Relaxed structures from a DFT study of these cases:
- trimethylamine adsorbed on bare W(110)
- the reaction NMe3 → C3H8N* + H* (by C-H scission; NMe3 = trimethylamine) on bare W(110)

They can include metastable forms and reference structures, such as a clean host or a free molecule. Learned potentials proposed many of the starting structures, and made any amorphous part.

A slab (C3H9NW64), relaxed in r2SCAN+rVV10 with the first 32 atoms held:
77
Lattice="10.9511 0 0 -3.6504 10.3248 0 0 0 25" pbc="T T F"
W 0.913 1.291 6
W 3.65 1.291 6
W 6.388 1.291 6
W 9.126 1.291 6
W 0 3.872 6
W 2.738 3.872 6
W 5.476 3.872 6
W 8.213 3.872 6
W -0.913 6.453 6
W 1.825 6.453 6
W 4.563 6.453 6
W 7.301 6.453 6
W -1.825 9.034 6
W 0.913 9.034 6
W 3.65 9.034 6
W 6.388 9.034 6
W 0 0 8.235
W 2.738 0 8.235
W 5.476 0 8.235
W 8.213 0 8.235
W -0.913 2.581 8.235
W 1.825 2.581 8.235
W 4.563 2.581 8.235
W 7.301 2.581 8.235
W -1.825 5.162 8.235
W 0.913 5.162 8.235
W 3.65 5.162 8.235
W 6.388 5.162 8.235
W -2.738 7.744 8.235
W 0 7.744 8.235
W 2.738 7.744 8.235
W 5.476 7.744 8.235
W 0.913 1.29 10.479
W 3.652 1.288 10.475
W 6.389 1.291 10.475
W 9.125 1.291 10.48
W -0.001 3.872 10.474
W 2.738 3.873 10.477
W 5.461 3.882 10.488
W 8.213 3.871 10.475
W 1.84 6.443 10.484
W -0.911 6.454 10.473
W 4.562 6.452 10.478
W 7.303 6.452 10.475
W -1.825 9.034 10.481
W 0.912 9.033 10.473
W 3.649 9.035 10.475
W 6.388 9.035 10.478
W 0.001 -0.001 12.649
W 8.212 0.006 12.645
W 1.815 2.571 12.623
W 4.563 2.563 12.623
W 7.303 2.58 12.643
W 10.033 2.581 12.644
W -1.822 5.163 12.641
W 0.906 5.152 12.624
W 6.406 5.168 12.624
W -2.733 7.746 12.642
W 0.003 7.742 12.638
W 2.745 7.753 12.624
W 5.482 7.757 12.622
W -0.913 10.318 12.642
W 1.826 10.323 12.642
W 3.648 5.164 12.783
N 3.764 5.088 15.174
H 4.446 3.085 15.296
H 5.879 5.04 15.284
H 2.678 3.288 15.402
H 5.155 6.667 15.394
H 1.71 5.496 15.475
H 2.76 6.927 15.466
C 3.639 3.707 15.697
C 5.046 5.624 15.689
C 2.678 5.888 15.788
H 3.717 3.717 16.792
H 5.066 5.547 16.784
H 2.758 5.837 16.882

A slab (C3H9NW64), relaxed in r2SCAN+rVV10 with the first 32 atoms held:
77
Lattice="10.9511 0 0 -3.6504 10.3248 0 0 0 25" pbc="T T F"
W 0.913 1.291 6
W 3.65 1.291 6
W 6.388 1.291 6
W 9.126 1.291 6
W 0 3.872 6
W 2.738 3.872 6
W 5.476 3.872 6
W 8.213 3.872 6
W -0.913 6.453 6
W 1.825 6.453 6
W 4.563 6.453 6
W 7.301 6.453 6
W -1.825 9.034 6
W 0.913 9.034 6
W 3.65 9.034 6
W 6.388 9.034 6
W 0 0 8.235
W 2.738 0 8.235
W 5.476 0 8.235
W 8.213 0 8.235
W -0.913 2.581 8.235
W 1.825 2.581 8.235
W 4.563 2.581 8.235
W 7.301 2.581 8.235
W -1.825 5.162 8.235
W 0.913 5.162 8.235
W 3.65 5.162 8.235
W 6.388 5.162 8.235
W -2.738 7.744 8.235
W 0 7.744 8.235
W 2.738 7.744 8.235
W 5.476 7.744 8.235
W 0.912 1.289 10.477
W 3.653 1.29 10.476
W 6.388 1.292 10.475
W 9.125 1.291 10.48
W -0.001 3.873 10.476
W 2.74 3.874 10.479
W 5.46 3.882 10.486
W 8.213 3.871 10.474
W 1.839 6.442 10.486
W -0.911 6.453 10.474
W 4.563 6.453 10.477
W 7.303 6.452 10.474
W -1.824 9.034 10.481
W 0.912 9.034 10.473
W 3.649 9.036 10.474
W 6.388 9.034 10.48
W 8.212 0.006 12.644
W 1.814 2.564 12.618
W 4.559 2.567 12.628
W 7.303 2.584 12.639
W 10.033 2.578 12.644
W 0.902 5.153 12.628
W 6.401 5.173 12.619
W 9.125 5.162 12.641
W -2.732 7.743 12.644
W 0.002 7.745 12.639
W 2.743 7.759 12.619
W 5.482 7.754 12.628
W -3.65 10.324 12.649
W -0.913 10.317 12.643
W 1.825 10.324 12.642
W 3.654 5.167 12.788
N 3.621 5.118 15.191
H 3.522 3.008 15.33
H 1.606 4.485 15.318
H 5.167 3.689 15.395
H 1.846 6.247 15.41
H 5.484 6.08 15.476
H 4.082 7.164 15.465
C 4.134 3.829 15.714
C 2.244 5.28 15.715
C 4.447 6.191 15.796
H 4.087 3.828 16.811
H 2.254 5.214 16.811
H 4.39 6.126 16.89

A slab (C3H9NW64), relaxed in r2SCAN+rVV10 with the first 32 atoms held:
77
Lattice="10.9511 0 0 -3.6504 10.3248 0 0 0 25" pbc="T T F"
W 0.913 1.291 6
W 3.65 1.291 6
W 6.388 1.291 6
W 9.126 1.291 6
W 0 3.872 6
W 2.738 3.872 6
W 5.476 3.872 6
W 8.213 3.872 6
W -0.913 6.453 6
W 1.825 6.453 6
W 4.563 6.453 6
W 7.301 6.453 6
W -1.825 9.034 6
W 0.913 9.034 6
W 3.65 9.034 6
W 6.388 9.034 6
W 0 0 8.235
W 2.738 0 8.235
W 5.476 0 8.235
W 8.213 0 8.235
W -0.913 2.581 8.235
W 1.825 2.581 8.235
W 4.563 2.581 8.235
W 7.301 2.581 8.235
W -1.825 5.162 8.235
W 0.913 5.162 8.235
W 3.65 5.162 8.235
W 6.388 5.162 8.235
W -2.738 7.744 8.235
W 0 7.744 8.235
W 2.738 7.744 8.235
W 5.476 7.744 8.235
W 0.914 1.288 10.475
W 3.65 1.291 10.474
W 6.387 1.291 10.48
W 9.125 1.29 10.479
W 0 3.873 10.477
W 2.724 3.882 10.486
W 5.475 3.871 10.474
W 8.212 3.873 10.475
W -0.898 6.442 10.484
W 1.824 6.452 10.477
W 4.565 6.452 10.475
W 7.302 6.454 10.474
W -1.826 9.033 10.474
W 0.911 9.035 10.475
W 3.651 9.035 10.479
W 6.389 9.034 10.481
W 5.473 0.005 12.644
W 8.214 -0.001 12.649
W 1.825 2.563 12.623
W 4.564 2.58 12.643
W 7.295 2.582 12.644
W 10.027 2.571 12.622
W 3.667 5.168 12.623
W 6.39 5.163 12.641
W 9.12 5.152 12.625
W -2.735 7.741 12.638
W 5.481 7.747 12.642
W 0.007 7.752 12.624
W 2.744 7.757 12.623
W -0.913 10.322 12.641
W 7.299 10.318 12.642
W 0.91 5.164 12.784
N 1.039 5.07 15.173
H 1.768 3.083 15.279
H 3.155 5.069 15.282
H -0.005 3.243 15.392
H 2.394 6.678 15.399
H -1.024 5.428 15.48
H -0.007 6.883 15.482
C 0.947 3.683 15.686
C 2.308 5.632 15.689
C -0.064 5.84 15.795
H 1.029 3.687 16.78
H 2.332 5.55 16.784
H 0.018 5.78 16.889

A slab (C3H9NW64), relaxed in r2SCAN+rVV10 with the first 32 atoms held:
77
Lattice="10.9511 0 0 -3.6504 10.3248 0 0 0 25" pbc="T T F"
W 0.913 1.291 6
W 3.65 1.291 6
W 6.388 1.291 6
W 9.126 1.291 6
W 0 3.872 6
W 2.738 3.872 6
W 5.476 3.872 6
W 8.213 3.872 6
W -0.913 6.453 6
W 1.825 6.453 6
W 4.563 6.453 6
W 7.301 6.453 6
W -1.825 9.034 6
W 0.913 9.034 6
W 3.65 9.034 6
W 6.388 9.034 6
W 0 0 8.235
W 2.738 0 8.235
W 5.476 0 8.235
W 8.213 0 8.235
W -0.913 2.581 8.235
W 1.825 2.581 8.235
W 4.563 2.581 8.235
W 7.301 2.581 8.235
W -1.825 5.162 8.235
W 0.913 5.162 8.235
W 3.65 5.162 8.235
W 6.388 5.162 8.235
W -2.738 7.744 8.235
W 0 7.744 8.235
W 2.738 7.744 8.235
W 5.476 7.744 8.235
W 0.912 1.291 10.48
W 3.65 1.293 10.472
W 6.387 1.292 10.48
W 9.122 1.291 10.482
W -0.006 3.869 10.47
W 2.726 3.88 10.487
W 5.474 3.873 10.474
W 8.212 3.873 10.478
W -0.903 6.445 10.48
W 7.3 6.45 10.469
W 1.826 6.455 10.489
W 4.563 6.455 10.483
W -1.828 9.034 10.471
W 0.914 9.037 10.481
W 3.648 9.042 10.478
W 6.389 9.033 10.482
W -0.001 0 12.644
W 2.73 0.006 12.646
W 5.45 0.007 12.644
W 1.823 2.571 12.629
W 4.551 2.589 12.639
W 7.288 2.576 12.645
W 10.025 2.576 12.633
W 6.381 5.171 12.644
W 9.123 5.162 12.626
W 5.512 7.74 12.636
W 8.207 7.741 12.64
W -0.037 7.781 12.625
W 8.199 0.007 12.666
W 3.678 5.163 12.653
W 2.702 7.751 12.695
W 0.888 5.172 12.751
H 4.241 8.649 13.738
C 2.584 6.071 14.459
N 1.284 5.48 14.916
H 2.646 7.117 14.85
H 3.428 5.546 14.956
H 0.379 7.382 15.133
H 2.171 3.594 15.248
C 0.462 6.435 15.68
C 1.482 4.277 15.751
H -0.535 6.021 15.817
H 0.521 3.782 15.882
H 1.897 4.563 16.724
H 0.93 6.636 16.651
